Relaxed structures: In0.3125Ga0.6875As/Al0.5Ga0.5As0.5Sb0.5 on In0.375Al0.625As(001)

Each layer is strained to the substrate's lattice, and an alloy is one quasirandom cell.

Bulk Al0.5Ga0.5As0.5Sb0.5, strained in its (001) plane (8 Al, 8 As, 8 Ga and 8 Sb atoms), relaxed in r2SCAN+rVV10:
32
Lattice="8.235 0 0 0 8.235 0 0 0 11.9209" pbc="T T T"
Ga 4.027 4.116 0.646
Ga 0.105 4.226 0.738
Ga 4.113 8.228 0.737
Al -0.001 8.13 0.849
Sb 6.152 4.14 2.186
As 2.099 4.159 2.167
As 2.093 8.201 2.175
As 6.137 8.194 2.176
Al 2.072 2.064 3.484
Ga 6.171 1.943 3.615
Al 2.167 6.181 3.607
Al 6.049 6.292 3.725
Sb 0.041 2.01 5.146
Sb 4.085 2.033 5.165
Sb 0.027 6.215 5.155
As 4.069 6.22 5.164
Ga 4.117 4.227 6.601
Al 8.231 4.11 6.698
Al 4.005 8.125 6.716
Al 0.127 8.23 6.83
Sb 2.098 4.142 8.248
Sb 6.134 4.154 8.259
As 2.105 8.19 8.269
Sb 6.146 8.206 8.26
Ga 2.163 1.957 9.692
Ga 6.056 2.061 9.8
Al 2.068 6.276 9.81
Ga 6.175 6.183 9.899
Sb 0.025 2.038 11.222
As 4.074 2.026 11.229
As 0.033 6.218 11.234
As 4.093 6.204 11.232

A superlattice of the two layers (12 Al, 36 As, 27 Ga, 9 In and 12 Sb atoms), relaxed in r2SCAN:
96
Lattice="8.235 0 0 0 8.235 0 0 0 35.1538" pbc="T T T"
Ga 4.088 4.205 0.71
In 4.06 8.15 0.733
In 0.02 4.141 0.775
In 0.058 8.207 0.808
As 6.062 4.228 2.175
As 2.161 4.133 2.287
As 6.157 8.133 2.261
As 2.082 8.23 2.423
Ga 2.097 2.089 3.727
In 6.142 2.082 3.674
Ga 2.075 6.152 3.733
Ga 6.156 6.162 3.674
As 0.079 2.072 5.143
As 4.142 6.17 5.091
As 8.208 6.154 5.063
As 4.039 2.063 5.206
Ga 8.228 4.139 6.488
Ga 4.122 4.151 6.503
Ga 4.119 8.198 6.5
Ga 8.229 8.203 6.484
As 2.056 4.216 7.82
As 2.066 8.136 7.842
As 6.161 0.003 7.901
As 6.176 4.114 7.879
In 2.078 2.073 9.3
Ga 6.157 2.078 9.292
Ga 2.071 6.161 9.274
Ga 6.16 6.159 9.273
As 0.007 6.171 10.592
As 8.132 2.059 10.714
As 4.105 6.089 10.681
As 4.218 2.16 10.801
In 0.004 4.158 12.234
Ga 4.121 4.164 12.233
In 4.13 8.205 12.224
In 8.227 8.19 12.224
As 2.153 4.119 13.742
As 6.085 4.239 13.7
As 2.06 0.005 13.8
As 6.18 8.129 13.802
Ga 2.08 6.178 15.14
Ga 2.072 2.061 15.156
In 6.18 2.094 15.188
Ga 6.157 6.156 15.21
As 0.027 6.172 16.537
As 0.119 2.072 16.648
As 4.013 2.05 16.635
As 4.094 6.183 16.572
Ga 4.027 4.129 17.94
Ga 0.104 4.162 17.96
Al 0.03 8.204 17.976
Ga 4.089 8.222 17.982
As 6.168 8.21 19.343
Sb 6.17 4.126 19.426
As 2.079 4.16 19.412
As 2.066 8.197 19.391
Al 2.07 2.057 20.699
Ga 6.174 1.924 20.83
Al 2.139 6.186 20.825
Al 6.074 6.311 20.905
As 4.079 6.227 22.336
Sb 0.042 2.004 22.354
Sb 4.086 2.03 22.368
Sb 0.017 6.219 22.374
Ga 4.122 4.237 23.786
Al 8.226 4.105 23.894
Al 4.011 8.118 23.902
Al 0.131 8.232 24.034
Sb 2.097 4.141 25.431
Sb 6.149 8.203 25.444
Sb 6.134 4.154 25.451
As 2.113 8.182 25.451
Ga 2.163 1.948 26.867
Ga 6.058 2.055 26.98
Al 2.066 6.276 26.989
Ga 6.179 6.186 27.083
Sb 0.028 2.026 28.401
As 4.074 2.018 28.392
As 0.036 6.232 28.419
As 4.091 6.208 28.397
Ga 4.024 4.113 29.707
Ga 0.112 4.226 29.815
Ga 4.115 8.229 29.824
Al 8.232 8.132 29.975
Sb 6.145 4.142 31.227
As 2.11 4.151 31.231
As 2.116 8.2 31.277
As 6.112 8.189 31.294
Al 2.088 2.074 32.57
Ga 6.149 1.978 32.684
Al 2.2 6.159 32.679
Al 6.008 6.248 32.807
Sb 0.028 6.19 34.121
Sb 0.029 2.038 34.166
Sb 4.089 2.133 34.262
As 4.058 6.098 34.279
